Relaxed structures from a DFT study of an O vacancy near the interface of orthorhombic Hf0.5Zr0.5O2(100) on amorphous SiO2

They can include metastable forms and reference structures, such as a clean host or a free molecule. Learned potentials proposed many of the starting structures, and made any amorphous part.

A periodic cell (Hf25O173Si37Zr25, charge +1, net moment 1 μB), relaxed in r2SCAN:
260
Lattice="11.3069 0 0 0.0483 11.343 0 0 0 25.8547" pbc="T T T"
O 9.665 7.978 0.06
O 11.202 10.231 0.093
O 6.696 1.035 0.157
O 9.28 1.81 0.217
O 2.836 5.988 0.187
O 4.93 7.604 0.247
O 0.316 6.76 0.327
O 7.249 8.799 0.261
O 4.857 4.085 0.4
O 2.468 10.924 0.441
Zr 9.081 4.09 0.925
Hf 1.057 4.946 0.93
Zr 2.413 1.841 0.958
Hf 3.571 9.295 1.106
Zr 11.288 8.569 1.248
Zr 4.63 5.8 1.312
Zr 6.83 10.661 1.269
Hf 10.444 0.596 1.445
Hf 5.902 2.748 1.357
Hf 8.214 7.38 1.437
O 8.789 10.719 1.75
O 4.238 1.578 1.778
O 10.887 3.655 1.807
O 6.576 6.178 1.875
O 1.866 8.434 1.901
O 7.678 3.306 2.411
O 2.012 3.422 2.422
O 5.312 10.079 2.404
O 0.935 1.084 2.472
O 8.887 5.592 2.593
O 9.894 7.914 2.606
O 6.479 1.011 2.747
O 3.214 5.587 2.702
O 4.161 7.915 2.691
O 11.025 10.232 2.72
O 0.691 6.122 2.941
O 5.281 4.014 3.003
O 7.473 8.675 2.98
O 9.775 1.613 3.107
O 3.014 10.707 3.066
Zr 4.596 0.508 3.635
Zr 0.257 2.849 3.616
Zr 2.421 7.326 3.645
Zr 7.051 5.11 3.662
Zr 9.264 9.694 3.753
Hf 7.941 1.811 4.024
Hf 3.427 4.08 4.043
Hf 10.303 6.293 4.034
Hf 5.648 8.59 3.986
Hf 1.254 10.887 4.003
O 3.484 1.989 4.458
O 10.328 4.232 4.518
O 5.826 6.532 4.489
O 1.24 8.794 4.521
O 8.089 11.106 4.538
O 0.503 1.292 5.048
O 5.069 10.342 5.047
O 7.296 3.556 5.066
O 9.573 8.097 5.094
O 1.675 3.565 5.241
O 2.753 5.822 5.158
O 8.471 5.832 5.241
O 6.178 1.303 5.342
O 3.947 8.087 5.295
O 10.717 10.389 5.305
O 4.689 4.261 5.726
O 0.18 6.525 5.739
O 6.971 8.817 5.696
O 2.47 11.089 5.742
O 9.164 2.018 5.77
Zr 2.308 1.812 6.303
Zr 9.113 4.087 6.312
Zr 4.584 6.355 6.309
Zr 0.08 8.64 6.299
Zr 6.862 10.901 6.306
Hf 10.37 0.647 6.633
Hf 8.14 7.438 6.616
Hf 3.657 9.692 6.636
Hf 5.867 2.889 6.676
Hf 1.37 5.149 6.679
O 6.443 6.252 7.132
O 4.146 1.749 7.189
O 10.955 3.986 7.177
O 1.931 8.569 7.158
O 8.691 10.842 7.191
O 0.832 1.151 7.632
O 7.633 3.454 7.738
O 3.155 5.675 7.732
O 9.905 7.977 7.692
O 5.414 10.249 7.678
O 8.799 5.712 7.877
O 4.287 8 7.903
O 11.045 10.24 7.872
O 6.537 1.183 7.989
O 2 3.417 7.952
O 9.771 1.778 8.441
O 5.251 3.986 8.435
O 0.76 6.283 8.377
O 7.535 8.579 8.357
O 3.067 10.835 8.397
Zr 6.965 5.249 8.934
Zr 2.505 7.464 8.913
Zr 9.229 9.768 8.924
Zr 4.754 0.66 8.976
Zr 0.18 2.925 8.97
Hf 10.219 6.469 9.227
Hf 1.224 10.867 9.176
Hf 3.43 4.098 9.348
Hf 5.729 8.723 9.309
Hf 7.943 1.955 9.36
O 5.714 6.632 9.714
O 1.231 8.815 9.706
O 10.317 4.397 9.846
O 8.247 11.296 9.949
O 3.529 2.018 9.96
O 0.615 1.258 10.159
O 2.746 5.872 10.306
O 9.633 8.214 10.317
O 5.167 10.474 10.272
O 7.316 3.732 10.434
O 10.725 10.436 10.433
O 8.435 6.031 10.454
O 6.183 1.486 10.639
O 1.603 3.606 10.638
O 3.912 8.226 10.581
O 7.058 8.966 10.986
O 4.664 4.33 11.075
O 11.332 6.608 11.065
O 2.296 10.913 11.134
O 9.193 2.235 11.17
Zr 2.203 1.647 11.497
Zr 9.063 4.32 11.521
Zr 4.511 6.437 11.488
Zr 0.158 8.73 11.523
Hf 10.087 0.485 11.747
Zr 6.82 10.986 11.658
Hf 1.271 5.346 11.9
Hf 8.322 7.619 11.935
Hf 5.922 3.074 12.099
O 6.448 6.449 12.196
Hf 3.412 9.559 12.233
O 1.86 8.316 12.361
O 10.884 4.076 12.576
O 8.533 11.135 12.594
O 0.338 1.57 12.698
O 3.577 1.159 12.891
O 3.039 5.913 12.886
O 8.822 5.856 13.049
O 5.203 10.436 13.026
O 10.014 8.238 13.06
O 11.045 10.415 13.06
O 6.169 1.315 13.171
O 7.469 3.851 13.203
O 4.669 7.803 13.225
O 1.931 3.449 13.251
Si 0.337 2.979 13.463
O 4.61 3.557 13.627
Si 6.156 7.301 13.615
O 7.349 8.348 13.608
Si 4.84 0.544 13.695
O 0.831 6.011 13.824
Si 7.821 5.167 14.15
O 2.799 10.038 14.111
Si 10.463 9.373 14.181
Si 3.203 3.701 14.349
Si 2.309 6.3 14.368
O 6.532 6.066 14.655
O 11.158 2.791 14.954
O 0.447 9.047 15.121
O 2.919 5.035 15.214
O 2.597 7.629 15.24
Si 2.065 9.174 15.237
O 4.711 0.639 15.332
O 9.27 9.678 15.255
O 2.824 2.461 15.361
O 8.685 4.842 15.478
O 0.931 0.616 16.186
Si 4.035 1.825 16.171
Si 11.239 1.891 16.284
O 9.308 7.285 16.303
O 4.957 3.083 16.529
O 9.706 1.478 16.627
Si 8.967 8.855 16.646
Si 9.307 5.72 16.697
O 2.42 9.924 16.713
O 10.735 5.08 17.134
O 7.44 2.894 17.206
O 7.426 9.021 17.271
Si 1.963 11.337 17.304
O 0.584 2.782 17.454
O 3.345 1.136 17.619
Si 6.001 3.379 17.726
Si 8.706 2.067 17.773
O 8.484 5.504 18.052
Si 10.973 3.883 18.209
O 6 4.909 18.236
O 8.016 0.872 18.601
O 9.621 3.08 18.654
O 1.307 0.139 18.764
Si 6.931 8.827 18.829
O 5.404 2.361 18.855
Si 7.225 5.707 18.999
O 7.14 7.285 19.229
O 5.354 9.014 19.228
Si 4.03 1.646 19.253
O 0.462 4.313 19.504
O 1.224 6.836 19.713
O 7.811 9.85 19.747
O 10.136 11.217 19.658
O 0.552 9.323 19.846
Si 8.538 11.293 19.839
Si 0.367 10.904 19.932
O 4.35 0.278 19.991
O 3.153 2.574 20.235
O 7.425 5.024 20.435
Si 1.119 5.402 20.453
Si 1.459 8.203 20.54
O 3.012 8.653 20.465
Si 4.617 8.692 20.656
O 2.628 5.015 20.848
O 5.068 4.098 21.102
O 8.135 0.697 21.221
O 0.756 0.245 21.304
Si 3.518 3.783 21.341
O 5.147 7.347 21.382
Si 4.566 0.065 21.618
Si 6.537 4.468 21.663
O 4.991 9.858 21.724
O 0.204 5.515 21.773
O 0.881 8.02 22.045
O 7.276 3.12 22.134
O 5.73 1.008 22.206
O 3.183 0.417 22.312
Si 7.267 1.52 22.3
Si 1.611 0.563 22.625
O 6.372 5.582 22.827
O 3.297 3.553 22.928
Si 0.39 6.695 22.869
Si 5.429 6.903 22.927
O 1.306 2.053 23.169
O 7.96 1.273 23.744
O 4.055 6.613 23.699
O 10.335 6.809 23.712
O 6.18 8.084 23.768
O 1.278 10.822 23.76
O 1.582 6.334 23.866
Si 2.446 2.797 24.105
Si 2.813 6.959 24.717
O 3.274 1.706 24.941
Si 7.886 1.845 25.24
O 2.679 8.49 25.2
Si 10.153 6.443 25.297
Si 5.872 8.612 25.259
Si 1.159 11.055 25.335
O 1.836 3.579 25.438
O 10.652 4.789 25.506
O 7.425 3.36 25.596
O 5.207 10.05 25.614
O 0.591 1.192 25.802
O 8.606 5.887 25.831

A periodic cell (Hf25O173Si37Zr25), relaxed in r2SCAN:
260
Lattice="11.3069 0 0 0.0483 11.343 0 0 0 25.8547" pbc="T T T"
O 9.706 8.014 0.039
O 11.236 10.267 0.044
O 6.79 1.089 0.08
O 2.877 6.007 0.107
O 4.977 7.66 0.236
O 9.342 1.913 0.271
O 0.374 6.805 0.295
O 7.29 8.844 0.253
O 4.895 4.118 0.38
O 2.493 10.934 0.375
Zr 2.448 1.857 0.934
Zr 9.136 4.147 0.944
Hf 1.113 4.994 0.921
Hf 3.604 9.306 1.03
Zr 11.325 8.613 1.209
Zr 6.862 10.726 1.213
Hf 5.957 2.791 1.325
Zr 4.66 5.841 1.26
Hf 10.492 0.623 1.417
Hf 8.25 7.418 1.417
O 4.292 1.608 1.742
O 8.822 10.747 1.722
O 10.942 3.727 1.826
O 6.607 6.205 1.852
O 1.907 8.467 1.866
O 0.962 1.115 2.449
O 7.715 3.349 2.415
O 2.059 3.437 2.432
O 5.362 10.116 2.37
O 3.231 5.618 2.643
O 8.915 5.638 2.599
O 9.937 7.949 2.579
O 6.53 1.051 2.704
O 4.193 7.956 2.675
O 11.066 10.259 2.695
O 0.727 6.175 2.936
O 5.312 4.045 2.985
O 7.515 8.678 2.991
O 3.047 10.766 3.042
O 9.816 1.644 3.092
Zr 4.638 0.541 3.595
Zr 0.292 2.882 3.605
Zr 7.076 5.145 3.646
Zr 2.451 7.362 3.614
Zr 9.296 9.724 3.725
Hf 7.982 1.844 4.002
Hf 3.461 4.11 4.004
Hf 10.335 6.332 4.023
Hf 5.681 8.626 3.962
Hf 1.292 10.918 3.98
O 3.533 2.02 4.446
O 10.365 4.272 4.512
O 5.851 6.564 4.479
O 1.284 8.828 4.505
O 8.119 11.133 4.519
O 0.544 1.316 5.026
O 7.33 3.587 5.047
O 5.1 10.374 5.021
O 2.793 5.85 5.123
O 9.605 8.125 5.072
O 1.715 3.593 5.232
O 8.496 5.865 5.241
O 6.211 1.334 5.319
O 3.985 8.121 5.301
O 10.747 10.415 5.28
O 9.205 2.049 5.746
O 4.721 4.293 5.712
O 0.225 6.558 5.731
O 6.996 8.847 5.698
O 2.505 11.113 5.733
Zr 2.346 1.839 6.284
Zr 9.144 4.114 6.298
Zr 4.606 6.382 6.292
Zr 0.113 8.67 6.28
Zr 6.881 10.928 6.288
Hf 10.405 0.672 6.607
Hf 8.161 7.463 6.606
Hf 3.686 9.722 6.633
Hf 5.89 2.913 6.651
Hf 1.415 5.173 6.661
O 6.448 6.295 7.143
O 4.174 1.77 7.19
O 10.997 4.025 7.161
O 1.963 8.602 7.161
O 8.711 10.875 7.179
O 0.861 1.179 7.596
O 7.646 3.471 7.696
O 3.185 5.717 7.724
O 9.929 7.989 7.651
O 5.435 10.282 7.661
O 11.067 10.262 7.844
O 8.805 5.726 7.863
O 4.318 8.039 7.945
O 6.562 1.2 7.976
O 2.057 3.442 7.95
O 9.807 1.799 8.41
O 5.258 4.007 8.426
O 0.802 6.296 8.373
O 7.552 8.612 8.383
O 3.096 10.87 8.409
Zr 0.233 2.932 8.947
Zr 6.949 5.253 8.922
Zr 2.536 7.492 8.931
Zr 9.254 9.8 8.899
Zr 4.78 0.698 8.973
Hf 10.263 6.448 9.174
Hf 1.245 10.861 9.17
Hf 7.98 1.961 9.331
Hf 5.746 8.748 9.337
Hf 3.455 4.133 9.393
O 1.208 8.799 9.688
O 10.336 4.389 9.805
O 5.795 6.683 9.806
O 8.309 11.316 9.985
O 0.69 1.274 10.107
O 3.614 2.058 10.067
O 9.638 8.186 10.228
O 2.779 5.917 10.318
O 5.232 10.515 10.25
O 7.352 3.723 10.36
O 8.444 6 10.412
O 10.731 10.427 10.409
O 6.218 1.503 10.621
O 1.644 3.618 10.623
O 3.961 8.291 10.659
O 9.209 2.226 11.132
O 4.758 4.452 11.079
O 11.284 6.581 11.076
O 7.113 9.024 11.093
O 2.216 10.873 11.12
Zr 2.194 1.607 11.543
Zr 9.08 4.272 11.483
Zr 0.142 8.703 11.51
Zr 4.492 6.527 11.575
Hf 10.011 0.441 11.728
Hf 8.321 7.54 11.747
Zr 6.759 11.038 11.708
Hf 1.256 5.309 11.899
Hf 5.85 3.023 12.077
O 6.468 6.85 12.348
O 1.839 8.273 12.296
Hf 3.314 9.654 12.39
O 10.884 4.024 12.498
O 0.291 1.513 12.625
O 8.473 11.189 12.653
O 3.465 0.796 12.919
O 3.009 5.866 12.878
O 8.709 5.818 13.001
O 9.765 8.264 12.977
O 10.971 10.344 13.023
O 6.043 1.258 13.149
O 7.428 3.765 13.108
O 5.229 10.335 13.121
O 1.894 3.329 13.259
Si 0.287 2.91 13.433
O 4.539 7.728 13.44
O 4.476 3.358 13.526
Si 4.789 0.452 13.839
O 0.803 5.865 13.817
Si 6.009 7.276 13.891
Si 7.746 5.051 14.091
Si 10.308 9.337 14.134
O 2.597 9.877 14.196
Si 2.278 6.144 14.391
Si 3.174 3.477 14.459
O 6.385 5.831 14.587
O 6.964 8.352 14.617
O 10.907 2.738 14.83
O 0.237 8.746 14.959
O 2.93 4.895 15.198
O 9.098 9.681 15.168
O 2.452 7.461 15.289
Si 1.821 8.968 15.287
O 4.655 0.568 15.426
O 2.691 2.264 15.37
O 8.62 4.755 15.397
Si 8.053 8.615 15.828
O 0.433 0.433 15.992
O 8.943 7.272 16.076
Si 10.953 1.812 16.173
Si 3.637 1.427 16.505
O 9.396 1.547 16.526
O 4.621 2.943 16.631
Si 9.165 5.738 16.58
O 1.94 9.707 16.718
Si 1.75 0.002 16.954
O 10.633 5.19 16.991
O 7.219 2.965 17.075
O 7.243 9.111 17.145
O 0.358 2.772 17.272
Si 5.769 3.471 17.62
Si 8.481 2.192 17.7
O 5.867 5.09 17.939
Si 10.846 3.939 18.038
O 8.386 5.578 17.953
O 3.919 1.114 18.147
O 1.154 0.218 18.49
O 9.459 3.22 18.506
O 7.927 1.018 18.653
Si 6.867 8.928 18.748
Si 7.063 5.775 18.823
O 5.59 2.836 19.106
O 7.02 7.362 19.066
O 0.353 4.418 19.32
O 5.338 9.185 19.276
Si 4.432 1.788 19.499
O 7.862 9.905 19.583
O 1.228 6.907 19.665
O 10.122 11.332 19.709
Si 8.468 0.038 19.813
O 0.566 9.423 19.792
Si 0.4 11.023 19.768
O 7.278 5.068 20.255
Si 1.022 5.447 20.335
O 5.076 0.623 20.398
O 3.335 2.539 20.464
Si 1.448 8.289 20.483
O 3.015 8.711 20.495
Si 4.617 8.796 20.693
O 2.467 4.955 20.806
O 0.928 0.326 21.145
O 8.047 0.667 21.249
O 4.941 4.441 21.207
Si 3.469 3.867 21.402
O 5.191 7.427 21.355
Si 6.494 4.548 21.562
O 0.112 5.593 21.67
O 4.976 9.877 21.849
Si 4.775 0.131 21.902
O 7.105 3.114 21.995
O 0.845 8.083 21.987
O 3.286 0.476 22.366
Si 7.306 1.555 22.367
Si 1.69 0.611 22.523
O 5.903 0.858 22.811
O 6.529 5.671 22.754
Si 0.39 6.739 22.783
Si 5.515 6.94 22.871
O 3.269 3.707 23.013
O 1.35 2.084 23.128
O 8.242 1.544 23.707
O 4.146 6.631 23.668
O 10.372 6.835 23.696
O 1.287 10.886 23.676
O 1.622 6.374 23.752
O 6.254 8.11 23.756
Si 2.446 2.838 24.099
Si 2.856 6.967 24.62
O 3.29 1.751 24.937
O 2.733 8.494 25.142
Si 7.989 1.951 25.225
Si 5.925 8.652 25.226
Si 10.202 6.478 25.274
Si 1.186 11.094 25.255
O 1.836 3.586 25.466
O 10.7 4.83 25.511
O 7.473 3.439 25.625
O 5.255 10.092 25.574
O 0.621 1.218 25.774
O 8.656 5.928 25.83

A periodic cell (Hf25O173Si37Zr25, charge +1, net moment 1 μB), relaxed in r2SCAN:
260
Lattice="11.3069 0 0 0.0483 11.343 0 0 0 25.8547" pbc="T T T"
O 9.684 7.998 0.017
O 11.202 10.277 0.041
O 6.735 1.076 0.128
O 9.305 1.875 0.246
O 2.863 6.014 0.15
O 4.945 7.657 0.234
O 0.34 6.784 0.31
O 7.265 8.836 0.256
O 4.872 4.11 0.396
O 2.466 10.934 0.381
Zr 2.438 1.855 0.935
Zr 9.115 4.12 0.936
Hf 1.091 4.977 0.927
Hf 3.571 9.306 1.053
Zr 11.304 8.61 1.188
Zr 6.844 10.706 1.244
Hf 5.927 2.78 1.345
Zr 4.648 5.839 1.274
Hf 10.472 0.62 1.423
Hf 8.236 7.406 1.409
O 8.807 10.738 1.734
O 4.268 1.596 1.763
O 10.923 3.69 1.82
O 6.594 6.201 1.858
O 1.875 8.452 1.879
O 7.702 3.33 2.419
O 2.043 3.429 2.436
O 5.345 10.097 2.394
O 0.952 1.103 2.455
O 8.905 5.62 2.593
O 9.927 7.936 2.566
O 6.506 1.034 2.729
O 3.233 5.603 2.667
O 4.173 7.942 2.678
O 11.054 10.248 2.689
O 0.718 6.139 2.939
O 5.304 4.028 3.003
O 7.503 8.669 2.987
O 3.032 10.736 3.034
O 9.8 1.629 3.099
Zr 4.619 0.521 3.607
Zr 0.282 2.866 3.605
Zr 7.069 5.129 3.644
Zr 2.434 7.341 3.614
Zr 9.285 9.71 3.719
Hf 7.966 1.829 4.007
Hf 3.449 4.093 4.013
Hf 10.322 6.315 4.014
Hf 5.668 8.606 3.966
Hf 1.277 10.902 3.975
O 3.516 2.002 4.454
O 10.35 4.255 4.513
O 5.841 6.546 4.483
O 1.272 8.811 4.508
O 8.11 11.117 4.526
O 0.533 1.3 5.028
O 5.089 10.355 5.031
O 7.319 3.572 5.055
O 2.779 5.834 5.134
O 9.596 8.108 5.065
O 1.702 3.576 5.238
O 8.485 5.85 5.237
O 6.197 1.317 5.328
O 3.975 8.102 5.303
O 10.735 10.399 5.274
O 4.708 4.276 5.72
O 0.21 6.538 5.73
O 6.987 8.83 5.699
O 2.498 11.097 5.729
O 9.192 2.034 5.753
Zr 2.338 1.82 6.283
Zr 9.136 4.099 6.292
Zr 4.598 6.363 6.288
Zr 0.106 8.651 6.269
Zr 6.874 10.911 6.286
Hf 10.398 0.655 6.597
Hf 5.884 2.898 6.65
Hf 8.153 7.447 6.597
Hf 3.679 9.705 6.629
Hf 1.403 5.157 6.657
O 6.441 6.281 7.145
O 4.167 1.759 7.197
O 10.986 4.007 7.165
O 1.955 8.585 7.161
O 8.705 10.86 7.182
O 0.852 1.16 7.595
O 9.918 7.976 7.649
O 7.642 3.456 7.706
O 3.177 5.695 7.727
O 5.429 10.264 7.666
O 11.066 10.241 7.833
O 8.798 5.711 7.859
O 4.31 8.022 7.947
O 6.56 1.179 7.974
O 2.046 3.424 7.955
O 9.804 1.778 8.415
O 5.256 3.994 8.429
O 0.794 6.285 8.37
O 7.546 8.598 8.386
O 3.092 10.857 8.405
Zr 0.222 2.915 8.941
Zr 6.942 5.244 8.912
Zr 2.528 7.471 8.918
Zr 9.254 9.78 8.884
Zr 4.776 0.679 8.963
Hf 10.253 6.439 9.162
Hf 1.24 10.847 9.152
Hf 7.974 1.952 9.319
Hf 5.739 8.735 9.33
Hf 3.449 4.12 9.38
O 1.218 8.788 9.691
O 10.34 4.382 9.812
O 5.787 6.671 9.804
O 8.316 11.303 9.996
O 0.695 1.255 10.101
O 3.615 2.042 10.071
O 9.634 8.174 10.228
O 2.774 5.901 10.313
O 5.225 10.499 10.257
O 7.34 3.715 10.371
O 8.441 5.989 10.409
O 10.734 10.412 10.391
O 6.221 1.49 10.603
O 1.641 3.599 10.631
O 3.959 8.276 10.673
O 9.2 2.219 11.128
O 4.758 4.439 11.07
O 11.29 6.582 11.062
O 7.106 9.004 11.1
O 2.231 10.86 11.117
Zr 2.195 1.585 11.524
Zr 9.076 4.265 11.477
Zr 0.147 8.699 11.493
Zr 4.501 6.507 11.566
Hf 9.992 0.426 11.7
Hf 8.322 7.526 11.745
Zr 6.777 11.021 11.683
Hf 1.244 5.301 11.867
Hf 5.879 3.025 12.035
O 6.478 6.801 12.343
O 1.836 8.279 12.322
Hf 3.327 9.63 12.365
O 10.878 4.012 12.498
O 0.271 1.492 12.61
O 8.475 11.168 12.657
O 3.458 0.798 12.946
O 3.001 5.838 12.861
O 8.728 5.806 13.002
O 9.78 8.243 12.97
O 10.974 10.338 12.999
O 6.057 1.258 13.115
O 7.443 3.752 13.122
O 5.241 10.326 13.122
O 1.885 3.272 13.262
Si 0.268 2.884 13.41
O 4.555 7.691 13.443
O 4.475 3.347 13.493
Si 4.812 0.448 13.791
O 0.793 5.854 13.795
Si 6.027 7.241 13.884
Si 7.777 5.039 14.101
Si 10.314 9.331 14.105
O 2.676 9.864 14.217
Si 3.155 3.493 14.375
Si 2.267 6.13 14.361
O 6.412 5.811 14.606
O 7.004 8.323 14.58
O 10.97 2.725 14.845
O 0.263 8.778 14.94
O 2.909 4.873 15.173
Si 1.861 8.944 15.248
O 9.116 9.674 15.154
O 2.461 7.434 15.273
O 4.755 0.629 15.407
O 2.832 2.305 15.429
O 8.661 4.768 15.413
Si 8.074 8.598 15.805
O 0.522 0.453 16.006
O 8.983 7.274 16.082
Si 11.075 1.86 16.21
Si 4.065 1.793 16.339
O 5.003 3.128 16.456
O 9.54 1.58 16.643
Si 9.229 5.746 16.592
O 1.925 9.646 16.726
O 10.708 5.201 16.98
O 7.231 9.084 17.109
O 7.443 3.117 17.221
Si 0.724 10.65 17.187
O 0.518 2.827 17.261
Si 5.974 3.587 17.669
O 3.638 1.372 17.844
Si 8.66 2.262 17.819
Si 11.017 3.99 18.049
O 5.977 5.17 18.048
O 8.5 5.613 18.004
O 0.967 0.14 18.572
O 9.674 3.25 18.619
O 7.969 1.117 18.702
Si 6.839 8.937 18.708
Si 7.204 5.848 18.904
O 5.505 2.768 18.977
O 7.151 7.425 19.136
O 5.284 9.1 19.184
Si 4.215 1.852 19.306
O 0.593 4.484 19.272
O 7.727 9.99 19.547
O 1.282 6.99 19.708
O 10.006 11.281 19.848
Si 8.369 0.071 19.855
Si 0.269 11.023 19.943
O 0.493 9.439 20.012
O 4.713 0.558 20.11
O 3.237 2.659 20.335
O 7.378 5.123 20.325
Si 1.141 5.513 20.354
O 3.006 8.832 20.541
Si 1.472 8.326 20.601
Si 4.618 8.837 20.659
O 2.602 5.106 20.872
O 0.795 0.464 21.212
O 5.041 4.327 21.164
O 7.918 0.69 21.265
Si 3.521 3.901 21.381
O 5.148 7.471 21.359
Si 6.554 4.595 21.608
Si 4.655 0.204 21.696
O 0.17 5.578 21.651
O 5.069 9.982 21.721
O 7.256 3.218 22.07
O 0.933 8.038 22.105
O 3.192 0.454 22.274
Si 7.222 1.633 22.357
O 5.696 1.121 22.529
Si 1.631 0.667 22.562
O 6.477 5.727 22.774
Si 0.409 6.675 22.825
Si 5.461 6.993 22.881
O 3.324 3.674 22.982
O 1.345 2.14 23.168
O 8.068 1.441 23.732
O 4.096 6.656 23.668
O 10.361 6.776 23.689
O 1.251 10.915 23.687
O 1.601 6.275 23.826
O 6.191 8.171 23.75
Si 2.485 2.859 24.108
Si 2.822 6.958 24.656
O 3.301 1.745 24.936
Si 7.927 1.916 25.243
O 2.673 8.488 25.161
Si 5.89 8.665 25.242
Si 10.181 6.452 25.276
Si 1.158 11.104 25.268
O 1.87 3.599 25.472
O 10.683 4.802 25.516
O 7.441 3.417 25.628
O 5.222 10.099 25.61
O 0.604 1.231 25.786
O 8.637 5.905 25.83
